Relaxed point defects in MgV2O6 (Pbcn)

Each is one defect in a periodic cell, named by the atoms that it adds and removes. Nearby atoms may have rearranged, and its site needn't be the most stable one. Unless it was free, the lattice is the bulk crystal's, which may come from another functional.

One interstitial Mg atom (Mg9O48V16, net moment 2 μB), relaxed in r2SCAN with the lattice free:
73
Lattice="-0.0341 5.5798 4.8249 0.0421 -5.5933 4.8407 13.6536 -0.0728 -14.487" pbc="T T T"
O 12.479 -0.685 -12.549
Mg 13.636 -0.971 -10.84
O 12.504 0.689 -10.122
O 12.325 -2.237 -9.862
O 12.274 3.349 -9.883
O 10.209 -0.812 -9.155
V 11.456 -1.783 -8.414
V 9.063 0.985 -8.422
V 11.432 3.785 -8.416
O 12.516 -0.697 -7.724
O 12.298 2.236 -7.476
O 12.33 -3.369 -7.447
O 8.273 -0.548 -7.405
O 10.287 3.541 -6.755
O 10.327 -2.051 -6.736
O 10.229 0.771 -6.75
V 11.475 -3.849 -5.994
Mg 13.653 -1.017 -6.047
V 11.442 1.757 -6.012
V 9.106 -1.091 -5.939
O 8.009 -2.19 -5.333
O 12.508 0.689 -5.315
O 7.997 3.405 -5.328
O 8.216 0.495 -5.025
O 5.596 -0.78 -4.596
O 10.328 -3.608 -4.336
O 10.199 -0.818 -4.333
O 5.667 1.85 -4.313
O 10.295 1.983 -4.325
V 4.535 0.636 -3.76
Mg 6.925 -1.941 -3.606
V 9.081 0.981 -3.582
Mg 7.09 3.819 -3.578
O 8.028 -3.545 -2.88
O 3.54 -0.895 -2.948
O 7.993 2.049 -2.89
O 8.208 -0.626 -2.623
O 5.484 0.373 -2.07
O 5.647 3.477 -2.06
O 5.77 -2.27 -1.943
O 10.205 0.727 -1.913
V 4.747 -1.097 -1.36
Mg 6.887 -3.913 -1.158
V 9.079 -1.077 -1.185
Mg 6.782 1.709 -1.247
O 3.403 -2.114 -0.515
O 3.352 3.477 -0.549
O 3.416 0.674 -0.44
O 8.192 0.48 -0.194
O 5.53 -0.802 0.252
O 1.014 -0.596 0.489
O 5.679 1.935 0.456
Mg 4.544 -2.293 1.141
V 2.077 3.744 1.135
V 1.939 -1.795 1.171
V 4.599 0.906 1.222
Mg 0.003 1.101 1.201
O 3.431 -0.867 1.872
O 3.412 1.934 1.936
O 3.404 -3.664 2.019
O 5.501 0.473 2.646
O 1.312 3.399 2.632
O 1.248 -2.151 2.671
O 1.104 0.774 2.919
V 2.283 1.789 3.54
V 2.403 -3.892 3.561
V 4.591 -1.044 3.669
O 3.495 0.562 4.332
O 1.433 -3.315 5.085
O 1.323 2.297 5.146
O 1.148 -0.662 5.335
Mg 0.018 1.068 6.076
O 1.155 0.709 7.754
